Relaxed structures: Sc3GaN

In Sc3GaN, a fraction x of the Ga atoms was replaced by Al. Every composition used one cell of 10 atoms with 2 of these sites, and the atoms and the lattice relaxed.

Sc3GaN (Pm-3m), relaxed in MS1 (VASP):
{"group": "Pm-3m", "cell": {"a": 4.397}, "sites": [["Ga", "1a", 0, 0, 0], ["N", "1b", 0.5, 0.5, 0.5], ["Sc", "3c", 0, 0.5, 0.5]]}

Sc3GaN (Pm-3m), relaxed in HISS+SOC (our DFT code):
{"group": "Pm-3m", "cell": {"a": 4.357}, "sites": [["Ga", "1a", 0, 0, 0], ["N", "1b", 0.5, 0.5, 0.5], ["Sc", "3c", 0, 0.5, 0.5]]}

Sc3GaN (Pm-3m), relaxed in HSE06 (our DFT code):
{"group": "Pm-3m", "cell": {"a": 4.367}, "sites": [["Ga", "1a", 0, 0, 0], ["N", "1b", 0.5, 0.5, 0.5], ["Sc", "3c", 0, 0.5, 0.5]]}

Sc6AlGaN2 (Fm-3m), relaxed in PBEsol (our DFT code):
{"group": "Fm-3m", "cell": {"a": 8.707}, "sites": [["Al", "4a", 0, 0, 0], ["Ga", "4b", 0, 0, 0.5], ["N", "8c", 0.25, 0.25, 0.25], ["Sc", "24d", 0, 0.25, 0.25]]}

Sc6AlGaN2 (Fm-3m), relaxed in LDA (VASP):
{"group": "Fm-3m", "cell": {"a": 8.631}, "sites": [["Al", "4a", 0, 0, 0], ["Ga", "4b", 0, 0, 0.5], ["N", "8c", 0.25, 0.25, 0.25], ["Sc", "24d", 0, 0.25, 0.25]]}

Sc6AlGaN2 (Fm-3m), relaxed in MS1 (VASP):
{"group": "Fm-3m", "cell": {"a": 8.828}, "sites": [["Al", "4a", 0, 0, 0], ["Ga", "4b", 0, 0, 0.5], ["N", "8c", 0.25, 0.25, 0.25], ["Sc", "24d", 0, 0.25, 0.25]]}

Sc6AlGaN2 (Fm-3m), relaxed in HISS+SOC (our DFT code):
{"group": "Fm-3m", "cell": {"a": 8.748}, "sites": [["Al", "4a", 0, 0, 0], ["Ga", "4b", 0, 0, 0.5], ["N", "8c", 0.25, 0.25, 0.25], ["Sc", "24d", 0, 0.25, 0.25]]}

Sc6AlGaN2 (Fm-3m), relaxed in HSE06 (our DFT code):
{"group": "Fm-3m", "cell": {"a": 8.764}, "sites": [["Al", "4a", 0, 0, 0], ["Ga", "4b", 0, 0, 0.5], ["N", "8c", 0.25, 0.25, 0.25], ["Sc", "24d", 0, 0.25, 0.25]]}

Sc3AlN (Pm-3m), relaxed in r2SCAN (our DFT code):
{"group": "Pm-3m", "cell": {"a": 4.404}, "sites": [["Al", "1a", 0, 0, 0], ["N", "1b", 0.5, 0.5, 0.5], ["Sc", "3c", 0, 0.5, 0.5]]}

Sc3AlN (Pm-3m), relaxed in MS1 (VASP):
{"group": "Pm-3m", "cell": {"a": 4.432}, "sites": [["Al", "1a", 0, 0, 0], ["N", "1b", 0.5, 0.5, 0.5], ["Sc", "3c", 0, 0.5, 0.5]]}

Sc3AlN (Pm-3m), relaxed in HISS+SOC (our DFT code):
{"group": "Pm-3m", "cell": {"a": 4.391}, "sites": [["Al", "1a", 0, 0, 0], ["N", "1b", 0.5, 0.5, 0.5], ["Sc", "3c", 0, 0.5, 0.5]]}

Sc3AlN (Pm-3m), relaxed in HSE06 (our DFT code):
{"group": "Pm-3m", "cell": {"a": 4.397}, "sites": [["Al", "1a", 0, 0, 0], ["N", "1b", 0.5, 0.5, 0.5], ["Sc", "3c", 0, 0.5, 0.5]]}
